Relaxed crystal structures

CrPdP (Pnma), relaxed in PBE:
{"group": "Pnma", "cell": {"a": 6.221, "b": 3.688, "c": 7.362}, "sites": [["Cr", "4c", 0.0305, 0.25, 0.6657], ["Pd", "4c", 0.1442, 0.25, 0.0683], ["P", "4c", 0.7342, 0.25, 0.1232]]}
